Relaxed surfaces of LuMnCoSi2 (P4/nmm)

Miller indices refer to the conventional cell with roughly a = 3.8 Å, c = 9.8 Å. A slab's termination, or an adsorbate's site, needn't be the most stable one. Unless it was free, the lattice is the bulk crystal's, which may come from another functional.

A (001) slab (4 Co, 4 Lu, 4 Mn and 8 Si atoms), relaxed in PBEsol with the first 10 atoms held:
20
Lattice="3.7868 0 0 0 3.7868 0 0 0 33.7989" pbc="T T F"
Si 2.84 2.84 12.402
Mn 2.84 0.947 13.748
Mn 0.947 2.84 13.748
Si 0.947 0.947 15.095
Lu 2.84 2.84 16.292
Si 0.947 0.947 17.507
Co 2.84 0.947 18.692
Co 0.947 2.84 18.692
Si 2.84 2.84 19.877
Lu 0.947 0.947 21.091
Si 0.947 0.947 7.734
Co 2.84 0.947 8.846
Co 0.947 2.84 8.846
Si 2.84 2.84 9.987
Lu 0.947 0.947 11.233
Si 2.84 2.84 22.282
Mn 2.84 0.947 23.642
Mn 0.947 2.84 23.642
Si 0.947 0.947 25.067
Lu 2.84 2.84 25.86

A (103) slab (20 Co, 20 Lu, 20 Mn and 40 Si atoms), relaxed in PBEsol:
100
Lattice="3.7868 0 0 0 30.1201 0 0 0 26.4269" pbc="T T F"
Mn 0.947 3.501 7.703
Mn 0.947 18.561 7.703
Si 0.947 1.161 7.782
Co 2.84 11.099 7.838
Si 0.947 16.221 7.782
Co 2.84 26.159 7.838
Si 2.84 8.883 7.963
Si 2.84 23.943 7.963
Lu 2.84 14.173 8.332
Lu 2.84 29.233 8.332
Si 0.947 11.955 8.439
Si 0.947 27.015 8.439
Si 2.84 4.534 8.548
Lu 0.947 6.781 8.467
Si 2.84 19.594 8.548
Lu 0.947 21.841 8.467
Mn 2.84 2.138 8.809
Mn 2.84 17.198 8.809
Co 0.947 9.682 8.854
Co 0.947 24.742 8.854
Mn 0.947 0.74 10.109
Co 2.84 8.237 10.133
Mn 0.947 15.801 10.109
Co 2.84 23.297 10.133
Si 0.947 13.474 10.358
Si 0.947 28.534 10.358
Si 2.84 6.022 10.472
Si 2.84 21.082 10.472
Lu 2.84 11.254 10.644
Lu 2.84 26.315 10.644
Lu 0.947 3.825 10.782
Lu 0.947 18.885 10.782
Si 0.947 9.022 10.989
Si 0.947 24.082 10.989
Si 2.84 1.615 11.095
Si 2.84 16.676 11.095
Co 0.947 6.812 11.366
Mn 2.84 14.36 11.362
Co 0.947 21.872 11.366
Mn 2.84 29.42 11.362
Co 2.84 5.391 12.604
Mn 0.947 12.919 12.609
Co 2.84 20.451 12.604
Mn 0.947 27.979 12.609
Si 0.947 10.602 12.802
Si 0.947 25.663 12.802
Si 2.84 3.185 12.921
Si 2.84 18.245 12.921
Lu 2.84 8.387 13.164
Lu 2.84 23.447 13.164
Lu 0.947 0.96 13.263
Lu 0.947 16.02 13.263
Si 0.947 6.162 13.505
Si 0.947 21.222 13.505
Si 2.84 13.805 13.625
Si 2.84 28.865 13.625
Co 0.947 3.956 13.823
Mn 2.84 11.488 13.818
Co 0.947 19.016 13.823
Mn 2.84 26.548 13.818
Co 2.84 2.535 15.061
Mn 0.947 10.047 15.065
Co 2.84 17.595 15.061
Mn 0.947 25.107 15.065
Si 0.947 7.732 15.332
Si 0.947 22.792 15.332
Si 2.84 0.325 15.438
Si 2.84 15.385 15.438
Lu 2.84 5.522 15.645
Lu 2.84 20.582 15.645
Lu 0.947 13.153 15.783
Lu 0.947 28.213 15.783
Si 0.947 3.325 15.955
Si 0.947 18.385 15.955
Si 2.84 10.933 16.069
Si 2.84 25.994 16.069
Co 0.947 1.11 16.293
Mn 2.84 8.607 16.318
Co 0.947 16.17 16.293
Mn 2.84 23.667 16.318
Mn 0.947 7.209 17.618
Co 2.84 14.725 17.573
Mn 0.947 22.269 17.618
Co 2.84 29.785 17.573
Si 0.947 4.813 17.879
Si 0.947 19.873 17.879
Lu 2.84 2.566 17.96
Si 2.84 12.452 17.988
Lu 2.84 17.626 17.96
Si 2.84 27.512 17.988
Lu 0.947 10.234 18.095
Lu 0.947 25.294 18.095
Si 0.947 0.464 18.464
Si 0.947 15.524 18.464
Si 2.84 8.186 18.644
Co 0.947 13.308 18.589
Si 2.84 23.246 18.644
Co 0.947 28.368 18.589
Mn 2.84 5.846 18.724
Mn 2.84 20.906 18.724

A (104) slab (20 Co, 20 Lu, 20 Mn and 40 Si atoms, net moment 1.6 μB), relaxed in PBEsol with the first 50 atoms held:
100
Lattice="3.7868 0 0 0 36.1765 0 0 0 27.7514" pbc="T T F"
Lu 0.947 3.769 11.82
Si 2.84 6.018 11.802
Co 2.84 8.251 11.76
Mn 2.84 17.295 11.76
Lu 0.947 21.857 11.82
Si 2.84 24.106 11.802
Co 2.84 26.34 11.76
Mn 2.84 35.384 11.76
Si 2.84 1.529 11.852
Si 2.84 19.617 11.852
Lu 2.84 11.148 12.734
Si 0.947 13.388 12.702
Lu 2.84 29.237 12.734
Si 0.947 31.477 12.702
Co 0.947 6.666 12.794
Si 0.947 8.899 12.752
Mn 0.947 15.71 12.794
Co 0.947 24.754 12.794
Si 0.947 26.987 12.752
Mn 0.947 33.798 12.794
Co 2.84 5.08 13.829
Mn 2.84 14.124 13.829
Co 2.84 23.168 13.829
Mn 2.84 32.213 13.829
Lu 0.947 0.598 13.89
Si 2.84 2.847 13.872
Si 2.84 16.446 13.922
Lu 0.947 18.686 13.89
Si 2.84 20.935 13.872
Si 2.84 34.534 13.922
Si 0.947 5.728 14.822
Lu 2.84 7.977 14.804
Si 0.947 10.217 14.772
Si 0.947 23.816 14.822
Lu 2.84 26.066 14.804
Si 0.947 28.306 14.772
Co 0.947 3.495 14.864
Mn 0.947 12.539 14.864
Co 0.947 21.583 14.864
Mn 0.947 30.627 14.864
Co 2.84 1.909 15.899
Mn 2.84 10.953 15.899
Si 2.84 17.764 15.942
Co 2.84 19.997 15.899
Mn 2.84 29.042 15.899
Si 2.84 35.852 15.942
Si 2.84 13.275 15.992
Lu 0.947 15.515 15.96
Si 2.84 31.363 15.992
Lu 0.947 33.603 15.96
Si 2.84 30.535 7.788
Co 2.84 32.716 7.781
Si 0.947 1.568 8.493
Si 0.947 33.46 8.521
Mn 0.947 3.89 8.73
Co 0.947 31.18 8.697
Lu 2.84 35.649 8.74
Mn 2.84 2.385 9.655
Si 2.84 4.796 9.704
Si 2.84 9.187 9.704
Co 2.84 29.535 9.727
Si 2.84 27.339 9.814
Lu 0.947 7.037 9.919
Co 2.84 11.393 9.904
Si 0.947 12.142 10.618
Si 0.947 16.468 10.572
Lu 2.84 32.436 10.626
Si 0.947 34.663 10.639
Mn 0.947 0.823 10.738
Co 0.947 9.843 10.717
Si 0.947 30.163 10.671
Lu 2.84 14.361 10.793
Mn 0.947 18.777 10.824
Co 0.947 27.946 10.757
Co 0.947 18.449 16.715
Lu 2.84 22.801 16.714
Co 0.947 0.328 16.904
Si 0.947 2.566 16.884
Lu 2.84 4.79 16.867
Si 0.947 7.02 16.859
Mn 0.947 9.357 16.933
Si 0.947 20.655 16.923
Si 0.947 25.065 16.899
Mn 0.947 27.469 16.972
Lu 0.947 12.18 17.753
Mn 2.84 25.97 17.876
Lu 0.947 30.395 17.896
Mn 2.84 7.777 17.953
Co 2.84 34.908 17.969
Si 2.84 10.154 18.132
Si 2.84 28.289 18.132
Si 2.84 32.608 18.079
Lu 2.84 1.538 18.764
Co 0.947 33.366 18.786
Si 0.947 3.764 18.987
Mn 0.947 6.168 19.045
Si 0.947 35.573 18.969
Lu 0.947 8.981 19.827
Mn 2.84 4.663 19.962
Si 2.84 6.981 20.21

A (102) slab (16 Co, 16 Lu, 16 Mn and 32 Si atoms), relaxed in PBEsol:
80
Lattice="3.7868 0 0 0 24.9083 0 0 0 28.7676" pbc="T T F"
Mn 0.947 6.093 7.732
Lu 0.947 9.622 7.994
Si 0.947 3.814 8.278
Si 2.84 7.292 8.338
Mn 2.84 4.973 9.075
Lu 2.84 1.915 9.241
Co 2.84 11.087 9.278
Co 2.84 23.734 9.37
Si 0.947 12.128 9.614
Si 0.947 24.679 9.799
Si 2.84 21.599 9.94
Si 2.84 9.034 10.015
Mn 0.947 3.847 10.639
Mn 0.947 16.309 10.643
Lu 0.947 6.986 10.683
Co 0.947 10.017 10.676
Co 0.947 22.55 10.667
Lu 0.947 19.637 10.811
Si 0.947 14.037 11.137
Si 2.84 17.457 11.307
Si 0.947 1.624 11.374
Si 2.84 4.897 11.424
Lu 2.84 11.963 12.01
Mn 2.84 15.171 12.033
Lu 2.84 24.438 12.123
Mn 2.84 2.686 12.156
Co 2.84 8.893 12.199
Co 2.84 21.388 12.19
Si 2.84 6.795 12.912
Si 0.947 9.839 12.887
Si 2.84 19.269 12.916
Si 0.947 22.318 12.894
Mn 0.947 13.978 13.505
Co 0.947 7.738 13.645
Lu 0.947 17.149 13.624
Co 0.947 20.207 13.643
Mn 0.947 1.513 13.692
Lu 0.947 4.675 13.671
Si 0.947 11.772 14.287
Si 2.84 15.025 14.371
Si 0.947 24.219 14.397
Si 2.84 2.563 14.48
Co 2.84 6.597 15.122
Lu 2.84 9.66 15.096
Mn 2.84 12.822 15.076
Co 2.84 19.036 15.126
Lu 2.84 22.094 15.144
Mn 2.84 0.357 15.264
Si 2.84 4.497 15.881
Si 0.947 7.54 15.855
Si 2.84 16.926 15.874
Si 0.947 19.975 15.853
Co 0.947 5.442 16.568
Mn 0.947 11.649 16.611
Lu 0.947 14.806 16.645
Co 0.947 17.855 16.578
Mn 0.947 24.072 16.735
Lu 0.947 2.372 16.758
Si 0.947 9.438 17.343
Si 2.84 12.711 17.394
Si 0.947 21.787 17.461
Si 2.84 0.298 17.631
Lu 2.84 19.606 17.957
Co 2.84 4.318 18.092
Lu 2.84 7.349 18.084
Mn 2.84 10.488 18.128
Co 2.84 16.693 18.101
Mn 2.84 22.935 18.126
Si 0.947 5.301 18.751
Si 0.947 17.644 18.828
Si 2.84 14.564 18.969
Si 2.84 2.208 19.155
Co 0.947 15.509 19.398
Co 0.947 3.249 19.49
Lu 0.947 12.419 19.527
Mn 0.947 9.362 19.692
Si 0.947 7.042 20.429
Si 2.84 10.52 20.489
Lu 2.84 4.714 20.773
Mn 2.84 8.241 21.036
